Relaxed structures: P63/mmc Nd(0001) on P63/mcm Ti5Si3(0001)

4 cells of Nd(0001) on 1 of Ti5Si3(0001), with [2-1-10] along [11-20]; the film is strained by +0.8% and +0.8% in the plane and −1.2% along its normal. The learned potential PET-MAD placed the film on the substrate, for up to three pairs of terminations. DFT then relaxed up to 6 Å on each side of the interface, with the rest of the substrate held and the rest of the film rigid, and the same atoms of each slab alone.

The interface (Nd16Si15Ti25), relaxed in r2SCAN+rVV10:
56
Lattice="7.44 0 0 -3.72 6.4432 0 0 0 35.84" pbc="T T F"
Ti 3.717 2.154 6.588
Ti -0.004 4.294 6.587
Si 2.938 0.001 7.761
Si -1.47 2.546 7.767
Si 2.251 3.902 7.764
Ti 5.593 0.002 8.007
Ti 0.925 1.598 8.006
Ti -2.797 4.849 8.006
Ti 3.72 2.147 9.084
Ti -0.001 4.296 9.084
Ti -0.928 1.607 10.386
Si 1.461 2.529 10.426
Si -2.259 3.912 10.426
Ti 2.793 4.834 10.386
Ti -1.861 6.441 10.386
Si 0.801 6.442 10.427
Ti 3.72 2.148 11.663
Ti -0.001 4.295 11.662
Si 2.918 0 12.941
Ti 5.58 0 12.941
Ti 0.93 1.611 12.941
Si -1.459 2.527 12.941
Si 2.261 3.916 12.941
Ti -2.79 4.832 12.941
Ti 3.74 2.135 14.231
Ti -0.015 4.31 14.229
Si 1.462 2.534 15.405
Ti 6.501 1.606 15.507
Si 5.178 3.898 15.518
Ti -1.867 6.437 15.49
Ti 2.777 4.817 15.559
Si 0.778 6.437 15.552
Ti 3.706 2.173 16.875
Ti 0.015 4.265 16.859
Ti 0.886 1.505 17.72
Ti 4.594 4.838 17.934
Si 2.926 0.005 18.002
Ti 1.891 6.403 17.969
Si -1.431 2.525 18.08
Si 2.192 3.824 18.184
Nd 4.115 1.818 20.215
Nd -0.505 4.54 20.228
Nd 0.644 1.196 20.556
Nd 2.885 4.893 20.811
Nd -1.141 2.459 23.382
Nd 2.51 2.547 23.435
Nd -2.792 5.71 23.531
Nd 0.765 5.841 23.495
Nd 0.708 1.417 26.423
Nd 4.428 1.417 26.423
Nd -1.152 4.638 26.423
Nd 2.568 4.638 26.423
Nd 2.563 0.346 29.205
Nd 6.283 0.346 29.205
Nd 0.703 3.567 29.205
Nd 4.423 3.567 29.205

The strained slab of P63/mmc Nd(0001) alone (Nd16), relaxed in r2SCAN+rVV10:
16
Lattice="7.44 0 0 -3.72 6.4432 0 0 0 22.4" pbc="T T F"
Nd -0.931 4.684 6.933
Nd 2.786 4.681 6.949
Nd 0.928 1.469 6.96
Nd 4.638 1.468 6.963
Nd -0.933 2.543 9.782
Nd 2.793 2.541 9.784
Nd -2.793 5.766 9.758
Nd 0.931 5.753 9.778
Nd 0.946 1.471 12.835
Nd 4.666 1.471 12.835
Nd -0.914 4.692 12.835
Nd 2.806 4.692 12.835
Nd 2.801 0.4 15.616
Nd 6.521 0.4 15.616
Nd 0.941 3.621 15.616
Nd 4.661 3.621 15.616

The interface (Nd16Si15Ti25), relaxed in r2SCAN+rVV10:
56
Lattice="7.44 0 0 -3.72 6.4432 0 0 0 35.84" pbc="T T F"
Ti 3.716 2.153 6.542
Si 2.938 0.02 7.695
Si 5.954 2.535 7.696
Si 2.268 3.892 7.7
Ti 5.614 0.019 7.928
Ti 0.928 1.572 7.927
Ti 4.617 4.86 7.929
Ti -0.003 4.296 8.872
Ti 3.721 2.148 9.025
Ti 1.859 0.005 10.289
Ti 6.507 1.605 10.289
Si 1.445 2.544 10.314
Si -2.24 3.919 10.315
Ti 2.797 4.831 10.29
Si 0.795 6.422 10.315
Ti 3.719 2.148 11.563
Ti -0.001 4.295 11.566
Si 2.918 0 12.839
Ti 5.58 0 12.839
Ti 0.93 1.611 12.839
Si -1.459 2.527 12.839
Si 2.261 3.916 12.839
Ti -2.79 4.832 12.839
Ti 3.716 2.15 14.118
Ti 0.004 4.291 14.117
Ti 1.866 0.003 15.427
Ti -0.931 1.613 15.412
Si 1.455 2.538 15.397
Si -2.246 3.916 15.366
Ti 2.792 4.826 15.41
Si 0.799 6.434 15.359
Ti 3.735 2.144 16.674
Ti -0.002 4.31 16.753
Ti 5.614 0.009 17.761
Ti 0.943 1.589 17.831
Ti -2.799 4.853 17.774
Si -1.439 2.545 18.012
Si 2.25 3.92 18.001
Si -0.774 6.438 18.059
Ti 3.735 2.183 19.193
Nd 0.005 4.278 20.079
Nd 5.836 1.003 20.777
Nd 3.648 4.522 20.795
Nd 1.831 0.968 20.924
Nd 4.535 2.572 23.528
Nd 0.88 2.713 23.62
Nd -0.878 5.726 23.628
Nd 2.85 5.913 23.75
Nd 0.808 0.428 26.614
Nd 4.528 0.428 26.614
Nd -1.052 3.65 26.614
Nd 2.668 3.65 26.614
Nd 0.803 2.579 29.396
Nd 4.523 2.579 29.396
Nd -1.057 5.801 29.396
Nd 2.663 5.801 29.396

The interface (Nd16Si15Ti25), relaxed in r2SCAN+rVV10:
56
Lattice="7.44 0 0 -3.72 6.4432 0 0 0 35.84" pbc="T T F"
Si 2.897 0.001 6.953
Ti 0.911 1.574 7.05
Si -1.446 2.507 6.955
Si 2.274 3.939 6.955
Ti 5.627 0.003 7.054
Ti -2.811 4.874 7.053
Ti 3.72 2.148 8.019
Ti -0.001 4.296 8.019
Si 4.505 0 9.438
Si 1.468 2.542 9.436
Si -2.252 3.9 9.437
Ti -0.922 1.597 9.475
Ti 2.799 4.844 9.476
Ti -1.875 6.442 9.472
Ti 3.72 2.148 10.707
Ti 0 4.295 10.707
Si 2.918 0 11.988
Ti 5.58 0 11.988
Ti 0.93 1.611 11.988
Si -1.459 2.527 11.988
Si 2.261 3.916 11.988
Ti -2.79 4.832 11.988
Ti 3.717 2.151 13.269
Ti 0.003 4.293 13.268
Si 4.514 0.005 14.517
Ti 6.509 1.605 14.53
Si 1.456 2.523 14.528
Si -2.249 3.908 14.522
Ti 2.789 4.827 14.529
Ti -1.861 6.441 14.536
Ti 3.709 2.165 15.844
Ti 0.028 4.308 15.851
Ti -2.768 4.844 16.943
Ti 5.569 0.028 16.951
Ti 0.944 1.646 17.066
Si -1.452 2.532 17.114
Si 2.912 0.015 17.167
Si 2.297 3.976 17.241
Ti 3.764 2.183 18.319
Ti -0.001 4.3 18.314
Nd 3.414 5.804 19.716
Nd 5.801 2.67 20.389
Nd -0.405 6.321 20.42
Nd 1.69 2.854 20.489
Nd 1.425 0.746 23.231
Nd 3.56 3.94 23.18
Nd 5.313 0.706 23.277
Nd -0.233 4.036 23.357
Nd 1.581 2.825 26.232
Nd 5.301 2.825 26.232
Nd -0.279 6.047 26.232
Nd 3.441 6.047 26.232
Nd -0.284 1.754 29.014
Nd 3.436 1.754 29.014
Nd -2.144 4.976 29.014
Nd 1.576 4.976 29.014
